Relaxed point defects in Cu2HgGeS4 (Pmn21)

Each is one defect in a periodic cell, named by the atoms that it adds and removes. Nearby atoms may have rearranged, and its site needn't be the most stable one. Unless it was free, the lattice is the bulk crystal's, which may come from another functional.

One interstitial H atom (Cu16Ge8HHg8S32, charge +1), loosely relaxed in r2SCAN:
65
Lattice="7.7042 6.544 -6.3155 7.7042 -6.544 -6.3155 -7.7042 6.544 -6.3155" pbc="T T T"
Cu 5.761 5.419 -15.795
S 3.848 4.292 -15.224
S 5.603 7.555 -14.917
S 7.684 4.648 -14.839
Cu 1.986 1.815 -12.814
Cu 13.485 1.12 -12.651
Cu 5.821 1.151 -12.667
Hg 3.824 4.268 -12.675
Cu 9.627 1.14 -12.641
Ge 7.677 4.454 -12.596
Cu 1.872 7.644 -12.646
Cu 5.754 7.672 -12.637
H 1.651 -0.09 -12.229
S 7.711 2.27 -12.058
S -0.045 2.305 -12.042
S -0.058 8.729 -12.042
S 1.747 5.527 -11.755
S 5.891 5.528 -11.76
S 3.879 1.843 -11.693
S 11.562 1.897 -11.708
S 3.798 8.414 -11.697
Cu 5.752 -1.122 -9.473
Cu 9.634 -1.131 -9.474
Ge 11.535 2.092 -9.466
Hg 7.686 2.245 -9.515
Hg -0.025 2.284 -9.473
Cu -1.955 5.417 -9.483
Cu 1.916 5.417 -9.482
Cu 5.754 5.415 -9.486
Hg -0.019 8.811 -9.465
Cu 1.936 -1.126 -9.419
Ge 3.83 2.104 -9.446
Ge 3.83 8.639 -9.446
S 3.852 -2.267 -8.89
S -3.894 4.293 -8.926
S 3.834 4.287 -8.907
S 2.052 1.009 -8.609
S 5.6 1.014 -8.601
S 9.766 1.008 -8.605
S 2.061 7.55 -8.599
S -2.109 7.552 -8.611
S 5.609 7.552 -8.606
S 7.69 -1.88 -8.547
S 7.67 4.635 -8.531
S -0.018 4.665 -8.542
Hg -3.51 4.125 -6.456
Hg 3.813 4.29 -6.357
Hg 3.784 -2.266 -6.334
Ge 7.657 -2.056 -6.305
Cu 1.887 1.116 -6.326
Cu 5.727 1.096 -6.328
Ge 7.57 4.33 -6.318
Ge 0.024 4.458 -6.299
S -0.024 2.268 -5.764
S 1.735 -0.996 -5.411
S 5.88 -1.021 -5.439
S 3.818 1.908 -5.406
S -5.925 5.221 -5.378
S 5.914 5.538 -5.438
S -1.736 5.572 -5.425
S 1.772 5.556 -5.435
Ge 3.848 2.118 -3.168
Hg -0.082 2.308 -3.226
Cu 1.887 -1.091 -3.12
S 2.049 1.082 -2.306

One interstitial H atom (Cu16Ge8HHg8S32, charge -1), loosely relaxed in r2SCAN:
65
Lattice="7.7042 6.544 -6.3155 7.7042 -6.544 -6.3155 -7.7042 6.544 -6.3155" pbc="T T T"
Cu 5.878 5.404 -15.791
Ge 3.868 8.615 -15.759
S 3.901 4.265 -15.259
S 7.797 4.59 -14.903
S 5.641 7.529 -14.889
Hg 3.826 4.11 -12.751
Cu 9.699 1.083 -12.668
Cu 1.927 1.176 -12.672
Cu 5.883 1.142 -12.643
Cu 13.529 1.143 -12.62
Ge -0.022 4.462 -12.607
Ge 7.522 4.536 -12.553
Cu 1.926 7.674 -12.628
Cu 5.684 7.768 -12.622
Ge 0 10.972 -12.628
S 7.811 2.209 -12.129
S -0.005 8.791 -12.074
S 0.022 2.277 -12.048
S 1.747 5.527 -11.774
S 3.898 1.801 -11.688
S 11.595 1.859 -11.686
S 3.762 8.679 -11.716
S 5.229 5.807 -11.473
H 4.041 6.303 -10.969
Hg 7.733 2.247 -9.651
Cu 1.967 -1.121 -9.524
Cu 5.805 -1.122 -9.474
Cu 9.658 -1.132 -9.471
Hg 0.009 2.24 -9.488
Cu -1.918 5.407 -9.491
Cu 1.936 5.397 -9.498
Ge -3.828 8.613 -9.477
Ge 3.856 8.699 -9.459
Hg 0.023 8.831 -9.51
Ge 3.87 2.07 -9.44
Cu 5.767 5.393 -9.282
S 3.879 -2.229 -8.883
S -3.837 4.265 -8.921
S 3.81 4.23 -8.832
S 2.093 0.984 -8.605
S 5.66 1.012 -8.601
S 9.797 1 -8.59
S 7.727 4.611 -8.56
S -2.065 7.535 -8.604
S 2.121 7.535 -8.63
S 5.629 7.607 -8.569
S 7.725 -1.921 -8.542
S 0.005 4.63 -8.538
Hg -3.847 4.477 -6.391
Hg 3.783 -2.279 -6.327
Cu 1.892 1.061 -6.33
Cu 5.792 1.119 -6.329
Hg 3.866 4.242 -6.281
Ge 0.011 4.404 -6.294
S -0.02 2.205 -5.76
S 5.909 -1.025 -5.456
S 5.941 5.531 -5.457
S -5.966 5.581 -5.472
S 1.811 -1.046 -5.45
S 3.845 1.852 -5.399
S -1.724 5.536 -5.433
S 1.779 5.491 -5.436
Cu 1.949 -1.129 -3.187
Hg 0.007 2.243 -3.206
S 2.096 1.007 -2.298

One interstitial Mg atom (Cu16Ge8Hg8MgS32, charge +2), loosely relaxed in r2SCAN:
65
Lattice="7.7042 6.544 -6.3155 7.7042 -6.544 -6.3155 -7.7042 6.544 -6.3155" pbc="T T T"
Cu 5.706 5.302 -15.756
S 3.8 4.267 -15.189
S 5.706 7.547 -14.974
S 7.727 4.601 -14.874
Cu 5.788 1.144 -12.651
Cu 5.825 7.655 -12.664
Cu 1.906 1.078 -12.639
Cu 9.646 1.139 -12.65
Cu 13.52 1.08 -12.642
Hg 3.885 4.251 -12.643
Ge 7.725 4.441 -12.596
Ge 0.021 4.472 -12.608
Cu 1.938 7.634 -12.631
S 7.719 2.254 -12.076
S 0.01 8.739 -12.079
S 0.009 2.24 -11.991
S 5.952 5.534 -11.773
S 5.95 -0.952 -11.708
S 9.507 -0.956 -11.704
S 3.841 1.871 -11.721
S 11.59 1.873 -11.718
S 1.802 5.516 -11.749
S 3.871 8.396 -11.7
Mg 0.048 0.133 -10.418
Cu 5.828 -1.075 -9.45
Ge 3.837 2.08 -9.487
Ge 11.569 2.084 -9.485
Hg 7.695 2.23 -9.528
Cu -1.955 5.441 -9.482
Cu 5.8 5.412 -9.496
Cu 2.02 5.45 -9.482
Ge -3.873 8.637 -9.454
Hg 0.009 8.722 -9.541
Cu 2.053 -1.268 -9.44
Cu 9.628 -1.084 -9.442
Hg -0.096 2.747 -9.388
Ge 3.902 8.637 -9.45
S 3.959 -2.279 -8.871
S -3.834 4.269 -8.897
S 3.882 4.266 -8.9
S 1.989 1.016 -8.682
S 5.598 1.022 -8.584
S 9.814 1.025 -8.587
S 7.728 4.616 -8.576
S 5.656 7.524 -8.601
S -2.095 7.577 -8.604
S 2.121 7.585 -8.604
S 7.724 -1.923 -8.53
S 0.038 4.944 -8.434
Cu 1.904 1.098 -6.369
Hg -3.549 4.127 -6.4
Hg 3.617 4.14 -6.403
Ge 7.725 4.35 -6.355
Hg 3.862 -2.287 -6.326
Cu 5.781 1.093 -6.315
Ge 0.026 4.499 -6.206
S 0.019 2.29 -5.76
S 1.793 -1.011 -5.453
S -5.91 5.45 -5.457
S 5.963 5.463 -5.452
S 5.946 -1.026 -5.433
S 3.851 1.855 -5.388
Cu 1.955 -1.126 -3.172
Hg 0.008 2.243 -3.196
S 2.073 0.991 -2.285

One interstitial Mg atom (Cu16Ge8Hg8MgS32), relaxed in r2SCAN:
65
Lattice="7.7042 6.544 -6.3155 7.7042 -6.544 -6.3155 -7.7042 6.544 -6.3155" pbc="T T T"
Cu 5.743 5.304 -15.788
Ge 3.891 8.564 -15.748
S 3.814 4.248 -15.184
S 7.703 4.581 -14.858
S 5.592 7.411 -14.905
Cu 2.016 1.019 -12.688
Cu 13.39 1.018 -12.69
Cu 5.761 1.12 -12.632
Cu 9.645 1.118 -12.634
S -0.001 2.087 -12.55
Ge 0 4.331 -12.62
Hg 3.851 4.263 -12.64
Ge 7.705 4.415 -12.596
Cu 1.913 7.588 -12.604
Cu 5.822 7.656 -12.639
S 7.704 2.233 -12.068
S 0.003 8.741 -12.047
S 5.941 5.518 -11.763
S 3.84 1.884 -11.684
S 11.566 1.884 -11.687
S 1.751 5.462 -11.729
S 3.846 8.405 -11.721
S 5.894 -0.955 -11.63
S 9.515 -0.955 -11.628
Mg -0.005 0.65 -10.353
Cu 1.958 -1.241 -9.475
Hg 7.705 2.223 -9.518
Hg 0.005 3.106 -9.484
Cu 5.748 5.348 -9.498
Ge 3.887 8.631 -9.476
Hg -0.001 8.711 -9.491
Cu 5.755 -1.083 -9.385
Cu 9.652 -1.085 -9.384
Ge 3.813 2.019 -9.429
Cu -1.937 5.359 -9.446
Cu 1.938 5.359 -9.445
S 3.89 -2.296 -8.869
S -3.832 4.228 -8.883
S 3.834 4.228 -8.883
S 5.617 7.482 -8.676
S 2.113 0.864 -8.588
S 5.635 1.037 -8.565
S 9.775 1.036 -8.565
S 7.704 4.621 -8.55
S -2.139 7.583 -8.602
S 2.138 7.584 -8.604
S 7.703 -1.85 -8.537
S -0.001 5.436 -8.206
Hg -3.643 4.196 -6.364
Hg 3.642 4.196 -6.365
Hg 3.857 -2.281 -6.325
Cu 5.795 1.048 -6.288
Cu 1.886 1.107 -6.322
Ge 7.705 4.365 -6.32
Ge 0 4.564 -6.181
S 0.002 2.332 -5.768
S 5.955 -1.081 -5.413
S 1.765 -1.028 -5.445
S 3.861 1.861 -5.405
S -5.948 5.477 -5.432
S 5.952 5.478 -5.43
Cu 1.957 -1.197 -3.18
Ge 3.817 2.087 -3.16
Hg 0 2.302 -3.151
S 2.087 0.939 -2.36

One interstitial Mg atom (Cu16Ge8Hg8MgS32, charge +1, atomic moments summing to 0.7 μB), relaxed in r2SCAN:
65
Lattice="7.7042 6.544 -6.3155 7.7042 -6.544 -6.3155 -7.7042 6.544 -6.3155" pbc="T T T"
Cu 5.715 5.316 -15.755
Ge 3.871 8.582 -15.772
S 3.804 4.26 -15.18
S 7.704 4.585 -14.865
S 5.643 7.485 -14.941
Cu 1.964 1.055 -12.679
Cu 5.773 1.115 -12.651
Cu 9.636 1.114 -12.654
Cu 13.447 1.058 -12.677
Cu 5.808 7.648 -12.655
Hg 3.861 4.255 -12.635
Ge 0 4.401 -12.622
Ge 7.704 4.425 -12.596
Cu 1.921 7.62 -12.607
S 0.001 2.168 -12.27
S 7.705 2.241 -12.072
S 0.001 8.75 -12.049
S 5.938 5.526 -11.763
S 5.904 -0.955 -11.65
S 9.505 -0.955 -11.651
S 3.844 1.875 -11.702
S 11.565 1.874 -11.702
S 1.763 5.489 -11.74
S 3.854 8.413 -11.708
Mg 0.002 0.421 -10.345
Ge 3.834 2.037 -9.456
Hg 7.706 2.23 -9.519
Cu -1.953 5.339 -9.467
Cu 1.95 5.337 -9.466
Cu 5.767 5.383 -9.49
Ge 3.891 8.638 -9.461
Hg -0.001 8.703 -9.496
Cu 1.99 -1.231 -9.439
Cu 5.773 -1.087 -9.401
Cu 9.636 -1.089 -9.401
Hg 0.002 2.996 -9.42
S 3.901 -2.285 -8.863
S -3.858 4.237 -8.889
S 3.858 4.237 -8.889
S 2.063 0.938 -8.626
S 5.624 1.027 -8.567
S 9.785 1.026 -8.567
S 5.642 7.514 -8.644
S -2.137 7.563 -8.614
S 2.136 7.564 -8.615
S 7.704 -1.902 -8.54
S 7.703 4.619 -8.547
S -0.002 5.278 -8.279
Hg -3.626 4.181 -6.378
Hg 3.628 4.181 -6.378
Hg 3.843 -2.289 -6.318
Cu 1.898 1.101 -6.34
Cu 5.785 1.078 -6.291
Ge 7.704 4.369 -6.319
Ge 0 4.539 -6.173
S 0.001 2.311 -5.786
S 5.941 -1.055 -5.425
S 1.766 -1.019 -5.447
S 3.851 1.869 -5.392
S -5.952 5.489 -5.429
S 5.952 5.489 -5.429
Cu 1.936 -1.162 -3.173
Hg 0 2.27 -3.204
Ge 3.814 2.094 -3.146
S 2.062 0.97 -2.329

One interstitial Ag atom (AgCu16Ge8Hg8S32, charge +1), loosely relaxed in r2SCAN:
65
Lattice="7.7042 6.544 -6.3155 7.7042 -6.544 -6.3155 -7.7042 6.544 -6.3155" pbc="T T T"
Cu 5.73 5.439 -15.799
Ge 3.823 8.621 -15.754
S 3.852 4.266 -15.227
S 5.605 7.57 -14.9
S 7.698 4.881 -14.763
Hg 4.051 4.146 -12.713
Cu 1.945 1.117 -12.633
Cu 5.814 1.116 -12.633
Cu 9.601 1.12 -12.631
Cu 13.481 1.123 -12.631
Cu 1.901 7.592 -12.599
Cu 5.777 7.679 -12.63
Ge 0 11.034 -12.626
Ge 7.702 4.473 -12.528
S 0.009 2.183 -12.063
S 0.006 8.848 -12.057
S 7.706 2.279 -12.04
S 1.826 5.374 -11.832
S 3.872 1.849 -11.68
S 11.546 1.846 -11.682
S 5.924 5.559 -11.717
S 3.831 8.404 -11.695
Ag -0.013 6.694 -10.492
Cu 1.968 -1.11 -9.482
Cu 5.771 -1.137 -9.478
Cu 9.64 -1.137 -9.481
Hg 0.002 2.218 -9.514
Hg 7.706 2.241 -9.468
Cu -2.005 5.319 -9.465
Cu 1.997 5.327 -9.458
Cu 5.773 5.409 -9.46
Ge -3.844 8.618 -9.455
Ge 3.859 8.622 -9.456
Ge 3.884 2.079 -9.437
Hg 0.037 9.203 -9.388
S 3.852 -2.275 -8.911
S -3.892 4.251 -8.871
S 3.889 4.254 -8.871
S 7.705 -1.95 -8.595
S 2.103 1.024 -8.587
S 5.641 0.982 -8.574
S 9.77 0.981 -8.576
S 7.704 4.638 -8.551
S 5.616 7.536 -8.585
S -2.047 7.569 -8.598
S 2.066 7.565 -8.594
S -0.005 4.588 -8.51
Hg 3.645 -2.402 -6.399
Ge 7.704 -2.215 -6.372
Cu 1.931 1.132 -6.318
Cu 5.811 1.059 -6.279
Hg -3.845 4.246 -6.316
Hg 3.847 4.245 -6.316
Ge 0.001 4.418 -6.258
S 0.003 2.233 -5.738
S 5.872 -1.172 -5.527
S 1.778 -0.985 -5.401
S 3.875 1.86 -5.379
S -5.925 5.535 -5.436
S -1.771 5.52 -5.436
S 1.773 5.523 -5.438
S 5.925 5.537 -5.437
Hg 0.008 2.197 -3.196
Cu 1.931 -1.136 -3.144
S 2.099 0.99 -2.272

One interstitial Ag atom (AgCu16Ge8Hg8S32, charge -1), loosely relaxed in r2SCAN:
65
Lattice="7.7042 6.544 -6.3155 7.7042 -6.544 -6.3155 -7.7042 6.544 -6.3155" pbc="T T T"
Cu 5.863 5.414 -15.816
Ge 3.881 8.565 -15.696
S 3.904 4.253 -15.207
S 7.747 4.576 -14.844
S 5.491 7.4 -14.746
Cu 2.057 0.994 -12.681
Hg 3.866 4.287 -12.665
Cu 5.794 1.136 -12.619
Cu 9.687 1.112 -12.62
Cu 13.516 1.064 -12.6
Ge 7.731 4.412 -12.597
Cu 1.937 7.605 -12.593
Ge 0.032 10.906 -12.649
Cu 5.87 7.68 -12.53
S 7.743 2.23 -12.065
S 0.023 8.749 -12.044
S 5.927 -0.966 -11.664
S 3.865 1.904 -11.686
S 1.776 5.472 -11.71
S 5.969 5.501 -11.741
S 3.86 8.399 -11.676
S 9.554 -0.979 -11.634
S 11.612 1.859 -11.649
Ag 0.164 0.607 -10.531
Hg -0.549 3.069 -9.758
Cu 1.965 -1.138 -9.466
Hg 7.688 2.211 -9.508
Cu -1.941 5.417 -9.467
Cu 5.781 5.397 -9.484
Ge -3.835 8.625 -9.471
Hg 0.029 8.732 -9.473
Cu 5.724 -1.088 -9.427
Cu 9.737 -1.098 -9.39
Ge 3.802 2.061 -9.427
Cu 1.977 5.347 -9.446
Ge 3.868 8.641 -9.439
S 3.872 -2.272 -8.852
S -3.831 4.242 -8.889
S 3.878 4.258 -8.895
S 7.719 -1.671 -8.553
S 2.06 1.011 -8.584
S 5.608 1.046 -8.579
S 9.75 1.046 -8.556
S 7.726 4.627 -8.564
S 5.586 7.505 -8.625
S -2.08 7.581 -8.587
S 2.124 7.569 -8.585
S 0.058 5.266 -8.249
S 7.787 -4.372 -6.487
Hg -3.637 4.179 -6.37
Hg 3.751 4.226 -6.366
Hg 3.895 -2.312 -6.299
Ge 7.717 -2.136 -6.335
Cu 1.905 1.134 -6.313
Cu 5.804 1.121 -6.321
Ge 0.043 4.538 -6.184
S 0.035 2.328 -5.663
S 1.793 -1.027 -5.459
S -5.858 5.396 -5.48
S 5.949 5.437 -5.466
S 5.959 -1 -5.446
S 3.875 1.871 -5.397
Cu 1.972 -1.195 -3.203
Hg 0.023 2.388 -3.044
S 2.159 0.922 -2.362

One interstitial Ag atom (AgCu16Ge8Hg8S32, atomic moments summing to 0.7 μB), loosely relaxed in r2SCAN:
65
Lattice="7.7042 6.544 -6.3155 7.7042 -6.544 -6.3155 -7.7042 6.544 -6.3155" pbc="T T T"
Cu 5.868 5.406 -15.808
Ge 3.803 8.583 -15.727
S 3.909 4.266 -15.213
S 7.761 4.577 -14.842
S 5.47 7.432 -14.797
Cu 2.032 1.024 -12.654
Hg 3.882 4.273 -12.665
Ge 0.039 4.443 -12.659
Cu 5.798 1.128 -12.634
Cu 9.664 1.128 -12.626
Cu 13.487 1.06 -12.597
Ge 7.735 4.426 -12.593
Cu 1.917 7.652 -12.608
Cu 5.811 7.677 -12.569
Ge 0.037 10.92 -12.641
S 0.052 2.229 -12.445
S 7.729 2.243 -12.066
S 0.007 8.765 -12.039
S 3.874 1.898 -11.688
S 11.589 1.878 -11.665
S 1.799 5.511 -11.746
S 5.968 5.52 -11.748
S 3.847 8.42 -11.677
Ag 0.22 0.576 -10.437
Cu 2.012 -1.176 -9.453
Hg 7.657 2.235 -9.52
Hg -0.635 2.966 -9.506
Cu -1.94 5.387 -9.487
Cu 2.043 5.41 -9.483
Cu 5.797 5.406 -9.483
Ge -3.852 8.637 -9.469
Hg 0.017 8.734 -9.478
Cu 5.794 -1.108 -9.444
Cu 9.732 -1.109 -9.436
Ge 3.833 2.062 -9.436
Ge 3.894 8.649 -9.44
S 3.92 -2.269 -8.865
S -3.859 4.255 -8.901
S 3.897 4.259 -8.9
S 7.757 -1.821 -8.58
S 2.079 1.013 -8.59
S 5.624 1.012 -8.581
S 9.714 1.025 -8.57
S 7.725 4.623 -8.555
S 5.639 7.528 -8.611
S -2.1 7.557 -8.596
S 2.139 7.582 -8.586
S 0.094 5.16 -8.344
Hg -3.64 4.191 -6.376
Hg 3.78 4.219 -6.374
Hg 3.868 -2.288 -6.315
Cu 1.907 1.135 -6.319
Cu 5.801 1.122 -6.317
Ge 0.05 4.517 -6.214
S 0.01 2.306 -5.74
S 5.97 -1.018 -5.456
S -5.847 5.411 -5.482
S 5.955 5.455 -5.463
S 1.794 -1.009 -5.443
S 3.866 1.871 -5.393
S -1.753 5.571 -5.377
S 1.846 5.564 -5.371
Cu 1.945 -1.146 -3.174
Hg 0.007 2.306 -3.132
S 2.1 0.983 -2.326

One interstitial Zn atom (Cu16Ge8Hg8S32Zn, charge +2), relaxed in r2SCAN:
65
Lattice="7.7042 6.544 -6.3155 7.7042 -6.544 -6.3155 -7.7042 6.544 -6.3155" pbc="T T T"
Cu 5.805 5.416 -15.807
S 3.871 4.29 -15.258
S 7.725 4.675 -14.856
S 5.5 7.492 -14.864
Cu 2.835 0.421 -12.989
Hg 3.888 4.445 -12.75
Cu 5.622 1.098 -12.688
Cu 9.534 1.142 -12.607
Cu 13.367 1.075 -12.633
Ge 7.701 4.445 -12.619
Ge 0.032 4.49 -12.564
Cu 1.871 7.669 -12.594
Cu 5.763 7.682 -12.586
S 7.599 2.259 -12.082
S -0.02 8.828 -12.032
S -0.224 2.318 -11.881
S 5.972 -0.96 -11.686
S 11.469 1.897 -11.678
S 1.806 5.542 -11.713
S 5.953 5.554 -11.742
S 3.809 8.427 -11.662
S 3.8 2.021 -11.646
Zn 1.539 1.167 -11.005
Hg 7.698 2.326 -9.558
Cu -1.917 5.428 -9.467
Cu 2.053 5.477 -9.452
Cu 5.826 5.455 -9.475
Hg 0.033 8.843 -9.487
Cu 5.827 -1.114 -9.421
Cu 9.644 -1.098 -9.433
Ge 3.958 2.142 -9.35
Ge 11.437 2.065 -9.437
Ge 3.857 8.679 -9.418
Cu 2.001 -1.101 -9.343
Hg -0.69 2.72 -9.314
S 3.912 -2.235 -8.851
S -3.848 4.265 -8.89
S 3.933 4.324 -8.866
S 2.053 1.129 -8.684
S 5.69 1.008 -8.564
S 9.689 1.018 -8.554
S -2.08 7.576 -8.64
S 2.094 7.596 -8.568
S 5.616 7.558 -8.576
S 7.746 -1.922 -8.489
S 7.751 4.682 -8.549
S 0.101 4.843 -8.456
Hg -3.543 4.135 -6.39
Hg 3.907 -2.278 -6.307
Cu 1.843 1.111 -6.291
Cu 5.787 1.142 -6.3
Hg 3.847 4.309 -6.32
Ge 7.681 4.442 -6.321
Ge 0.05 4.486 -6.215
S -0.023 2.287 -5.714
S 1.785 -1.026 -5.477
S 5.957 -0.971 -5.425
S 3.826 1.907 -5.448
S -5.87 5.403 -5.382
S 5.951 5.545 -5.435
S 1.805 5.572 -5.388
Cu 1.969 -1.124 -3.213
Ge 3.867 2.112 -3.208
Hg -0.067 2.278 -3.142
S 2.116 1.009 -2.359

One interstitial Zn atom (Cu16Ge8Hg8S32Zn), relaxed in r2SCAN:
65
Lattice="7.7042 6.544 -6.3155 7.7042 -6.544 -6.3155 -7.7042 6.544 -6.3155" pbc="T T T"
Cu 5.781 5.363 -15.824
S 3.853 4.242 -15.234
S 7.731 4.67 -14.859
S 5.487 7.451 -14.856
Cu 1.914 1.118 -12.651
Cu 5.845 1.053 -12.709
Hg 3.959 4.271 -12.717
Cu 1.929 7.656 -12.683
Cu 13.434 1.039 -12.644
Cu 9.62 1.086 -12.591
Ge 0.019 4.393 -12.612
Ge 7.742 4.422 -12.619
Cu 5.783 7.645 -12.597
Ge -0.014 10.965 -12.613
S -0.042 2.188 -12.104
S 7.705 2.242 -12.065
S 0.038 8.789 -12.036
S 1.798 5.534 -11.782
S 5.978 5.52 -11.754
S 3.897 1.796 -11.745
S 11.547 1.875 -11.681
S 3.84 8.42 -11.693
Ge 2.409 3.099 -10.097
Zn 3.982 0.852 -9.625
Cu 5.851 -1.145 -9.454
Cu 9.652 -1.1 -9.47
Cu 1.985 -1.02 -9.461
Hg -0.388 2.217 -9.548
Hg 7.457 2.311 -9.548
Cu -1.898 5.344 -9.455
Cu 5.864 5.485 -9.499
Ge -3.857 8.597 -9.457
Ge 3.837 8.653 -9.456
Hg -0.06 8.868 -9.516
Ge 11.466 2.063 -9.435
Cu 1.972 5.587 -9.408
S 3.882 -2.243 -8.901
S -3.825 4.24 -8.869
S 3.933 4.429 -8.906
S 9.686 1.028 -8.633
S 1.964 1.079 -8.552
S -2.066 7.504 -8.645
S 5.607 7.584 -8.602
S 2.037 7.671 -8.557
S 7.78 -2 -8.537
S 0.043 4.621 -8.52
S 7.744 4.648 -8.538
S 5.817 0.883 -8.413
Hg 3.803 4.153 -6.452
Hg 3.879 -2.301 -6.349
Cu 1.921 1.086 -6.287
Hg -3.875 4.262 -6.318
Ge 0.017 4.415 -6.274
Cu 5.846 1.053 -6.164
S -0.004 2.227 -5.739
S 5.9 5.47 -5.459
S 5.957 -1.098 -5.399
S 1.803 -1.05 -5.435
S 3.869 1.85 -5.379
S -5.946 5.521 -5.447
S -1.76 5.5 -5.434
S 1.788 5.494 -5.434
Cu 1.987 -1.169 -3.163
Hg 0.019 2.199 -3.197
S 2.086 0.956 -2.301

One interstitial Zn atom (Cu16Ge8Hg8S32Zn, charge +1, atomic moments summing to 0.7 μB), relaxed in r2SCAN:
65
Lattice="7.7042 6.544 -6.3155 7.7042 -6.544 -6.3155 -7.7042 6.544 -6.3155" pbc="T T T"
Cu 5.782 5.429 -15.772
Ge 3.862 8.654 -15.753
S 3.819 4.299 -15.264
S 5.601 7.531 -14.867
S 7.699 4.641 -14.833
Hg 4.18 4.355 -12.828
Cu 1.955 1.058 -12.658
Cu 13.406 1.036 -12.617
Cu 5.785 1.139 -12.649
Cu 9.603 1.133 -12.649
Ge 7.746 4.454 -12.59
Cu 1.93 7.707 -12.626
Cu 5.817 7.694 -12.596
Ge 0.003 10.968 -12.587
S -0.064 2.287 -12.383
S 7.685 2.272 -12.039
S 0.014 8.787 -12.012
S 1.761 5.42 -11.831
S 11.539 1.9 -11.681
S 6.004 5.578 -11.685
S 3.855 8.413 -11.685
S 3.805 1.971 -11.597
Zn 1.755 3.12 -10.952
Cu 1.933 -1.154 -9.455
Cu 5.701 -1.105 -9.497
Cu 9.637 -1.059 -9.492
Hg 7.777 2.298 -9.501
Cu 1.947 5.323 -9.512
Cu -1.958 5.448 -9.467
Ge -3.85 8.645 -9.469
Hg 0.034 8.802 -9.461
Hg -0.043 2.21 -9.356
Cu 5.775 5.414 -9.424
Ge 3.854 8.614 -9.444
Ge 3.949 2.027 -9.292
S 3.843 -2.299 -8.881
S -3.846 4.287 -8.876
S 3.882 4.251 -8.855
S 7.678 -1.82 -8.663
S 5.748 0.991 -8.553
S 9.808 1.022 -8.568
S 2.093 7.5 -8.607
S 5.622 7.536 -8.591
S -2.091 7.583 -8.597
S 2.236 0.875 -8.469
S 7.717 4.648 -8.51
S -0.039 4.781 -8.467
Ge 7.582 -2.042 -6.451
Hg 3.819 -2.277 -6.346
Cu 5.801 1.12 -6.276
Hg -3.87 4.244 -6.333
Hg 3.807 4.312 -6.295
Ge -0.034 4.517 -6.263
Cu 1.898 1.13 -6.249
S 0 2.321 -5.715
S 1.785 -1.003 -5.399
S 5.891 -1.006 -5.433
S 3.859 1.919 -5.386
S -5.939 5.526 -5.41
S 5.934 5.501 -5.414
S -1.84 5.577 -5.435
S 1.758 5.58 -5.428
Hg -0.01 2.275 -3.153
Cu 1.944 -1.125 -3.132
S 2.094 1.011 -2.306

One interstitial P atom (Cu16Ge8Hg8PS32, charge -3), loosely relaxed in r2SCAN:
65
Lattice="7.7042 6.544 -6.3155 7.7042 -6.544 -6.3155 -7.7042 6.544 -6.3155" pbc="T T T"
Ge 3.843 8.665 -15.741
Cu 5.669 5.418 -15.636
S 3.812 4.242 -15.032
S 7.722 4.703 -14.873
S 5.596 7.59 -14.795
Cu 12.924 0.754 -12.805
Cu 2.337 0.977 -12.68
Cu 1.944 7.936 -12.694
Cu 6.001 1.103 -12.594
Cu 9.68 1.098 -12.619
Ge 7.743 4.477 -12.642
Ge 0.104 4.674 -12.521
Cu 5.88 7.761 -12.534
Ge -0.033 11.342 -12.489
Hg 3.683 4.298 -12.408
S 7.821 2.302 -12.053
S 0.034 8.973 -12.11
P 0.821 2.595 -11.821
S 5.965 5.555 -11.848
S 11.516 2.026 -11.667
S 1.788 5.874 -11.677
S 3.892 8.53 -11.73
S 13.208 -1.097 -11.558
S 2.101 -0.962 -11.565
S 4.141 1.893 -11.628
Hg -0.279 2.215 -9.699
Cu 5.77 5.277 -9.621
Hg -0.028 8.877 -9.645
Hg 7.624 2.387 -9.503
Ge 3.713 8.657 -9.49
Cu 5.776 -1.113 -9.423
Cu 9.699 -1.1 -9.445
Ge 3.84 2.032 -9.407
Cu -1.842 5.458 -9.392
Cu 1.877 5.462 -9.41
Ge -3.759 8.653 -9.399
Cu 2.041 -1.066 -9.323
S 3.815 4.237 -8.952
S -3.816 4.314 -8.933
S 3.911 -2.302 -8.79
S 5.299 7.343 -8.755
S 9.77 1.065 -8.61
S 7.706 4.693 -8.6
S 1.948 7.616 -8.576
S 7.744 -1.76 -8.461
S 5.642 1.02 -8.535
S 2.061 1.07 -8.498
S -1.97 7.597 -8.538
S 0.025 4.582 -8.408
S 7.362 -5.178 -6.684
Hg 3.779 4.124 -6.445
Hg -3.798 4.371 -6.407
Cu 5.861 1.289 -6.298
Hg 3.999 -2.117 -6.222
Cu 1.896 1.232 -6.24
Ge 0.045 4.466 -6.172
S 1.791 -0.962 -5.477
S 0.036 2.297 -5.486
S 1.839 5.548 -5.39
S -1.723 5.55 -5.366
S 6.016 -0.836 -5.344
S 3.894 1.818 -5.312
Cu 1.928 -1.116 -3.215
Hg -0.106 2.26 -2.872
S 2.25 0.957 -2.294
